Relaxed structures: La0.5Y0.5ScO3/CaHf0.75Ge0.25O3 on SrTiO3(001)

Each layer is strained to the substrate's lattice, and an alloy is one ordered cell. In a superlattice, the layers' middles were held while the interfaces relaxed.

Bulk CaHf0.75Ge0.25O3, strained in its (001) plane, started from a⁻a⁻c⁻ tilts (CaHf0.75Ge0.25O3), relaxed in r2SCAN:
{"group": "P-1", "cell": {"a": 5.524, "b": 5.524, "c": 7.894, "alpha": 90.15, "beta": 90.49, "gamma": 90.0}, "sites": [["Ca", "2i", 0.0453, 0.4933, 0.2602], ["Ca", "2i", 0.4611, 0.9916, 0.7411], ["Ge", "1h", 0.5, 0.5, 0.5], ["Hf", "1a", 0, 0, 0], ["Hf", "1b", 0, 0, 0.5], ["Hf", "1e", 0.5, 0.5, 0], ["O", "2i", 0.0323, 0.094, 0.7488], ["O", "2i", 0.1892, 0.6884, 0.9507], ["O", "2i", 0.2239, 0.7013, 0.5444], ["O", "2i", 0.2959, 0.2249, 0.4541], ["O", "2i", 0.3115, 0.1892, 0.0511], ["O", "2i", 0.4738, 0.5877, 0.2626]]}

A superlattice of the two layers (11 Ca, 3 Ge, 8 Hf, 7 La, 72 O, 13 Sc and 6 Y atoms), relaxed in r2SCAN:
120
Lattice="5.524 0 0 0 5.524 0 0.058 0.1862 48.3275" pbc="T T T"
Hf 5.485 5.506 0.01
Sc 2.793 2.732 0.064
O 3.734 0.936 0.334
O 4.513 3.752 0.38
O 0.534 0.21 1.964
Ca 5.51 2.596 2.071
O 2.292 2.927 2.115
Ca 2.81 5.272 2.089
O 3.895 1.266 3.603
O 4.311 3.924 3.599
Ge 2.777 2.796 3.946
Hf 0.019 0.044 3.953
O 1.256 1.674 4.321
O 1.669 4.338 4.305
Ca 2.744 0.304 5.844
O 3.265 2.67 5.822
Ca 0.064 3.033 5.85
O 5.023 5.401 5.911
O 1.065 1.785 7.489
O 1.741 4.543 7.504
Hf 0.021 0.068 7.893
Hf 2.783 2.83 7.893
O 3.825 1.116 8.282
O 4.501 3.874 8.297
O 0.546 0.263 9.876
Ca 5.504 2.632 9.937
Ca 2.826 5.359 9.947
O 2.304 2.992 9.965
O 3.905 1.335 11.489
O 4.312 3.988 11.478
Hf 0.032 0.102 11.84
Ge 2.794 2.864 11.84
O 1.275 1.739 12.202
O 1.682 4.392 12.19
Ca 2.762 0.368 13.732
O 3.283 2.735 13.714
Ca 0.083 3.095 13.742
O 5.042 5.464 13.803
O 1.088 1.852 15.377
O 1.766 4.615 15.408
Hf 0.041 0.137 15.787
Hf 2.805 2.896 15.783
O 3.846 1.184 16.171
O 4.523 3.941 16.19
O 0.563 0.344 17.771
Ca 5.524 2.703 17.838
Ca 2.835 5.427 17.819
O 2.319 3.047 17.856
O 4.304 4.082 19.336
O 3.912 1.398 19.39
Hf 0.029 0.158 19.732
Ge 2.812 2.939 19.727
O 1.281 1.812 20.112
O 1.684 4.46 20.051
O 3.305 2.874 21.575
O 5.134 5.507 21.723
La 2.763 0.408 21.768
Ca 0.115 3.135 21.78
O 1.184 1.825 23.276
O 1.79 4.656 23.419
Sc 0.085 0.167 23.791
Sc 2.79 2.944 23.758
O 3.938 1.294 24.128
O 4.517 4 24.277
O 0.565 0.467 25.82
Y 5.482 2.674 25.794
O 2.151 3.067 25.801
La 2.883 5.468 25.78
O 4.501 4.026 27.294
O 3.929 1.301 27.394
Sc 2.825 2.95 27.848
Sc 0.054 0.187 27.854
O 1.705 4.592 28.301
O 1.141 1.871 28.397
La 2.758 0.433 29.894
O 3.504 2.819 29.897
Y 0.17 3.224 29.897
O 5.06 5.424 29.9
O 1.138 1.873 31.4
O 1.709 4.596 31.496
Sc 0.058 0.186 31.945
Sc 2.82 2.948 31.945
O 3.931 1.3 32.394
O 4.502 4.024 32.49
O 0.577 0.472 33.993
Y 5.473 2.673 33.993
O 2.138 3.077 33.993
La 2.879 5.464 33.993
O 4.502 4.024 35.496
O 3.931 1.3 35.592
Sc 0.058 0.186 36.041
Sc 2.82 2.948 36.041
O 1.709 4.596 36.49
O 1.138 1.873 36.586
La 2.761 0.433 38.088
O 3.502 2.82 38.088
Y 0.167 3.223 38.088
O 5.063 5.424 38.088
O 1.137 1.869 39.59
O 1.708 4.593 39.687
Sc 0.056 0.183 40.132
Sc 2.817 2.944 40.136
O 3.929 1.296 40.584
O 4.499 4.021 40.682
O 0.575 0.465 42.18
Y 5.468 2.668 42.183
O 2.133 3.069 42.181
La 2.877 5.453 42.181
O 4.494 4.016 43.691
O 3.929 1.291 43.775
Sc 0.059 0.177 44.211
Sc 2.814 2.935 44.239
O 1.695 4.578 44.673
O 1.136 1.852 44.779
La 2.747 0.418 46.278
O 3.491 2.793 46.275
Y 0.154 3.205 46.284
O 5.071 5.437 46.277
O 1.126 1.818 47.772
O 1.648 4.506 47.833
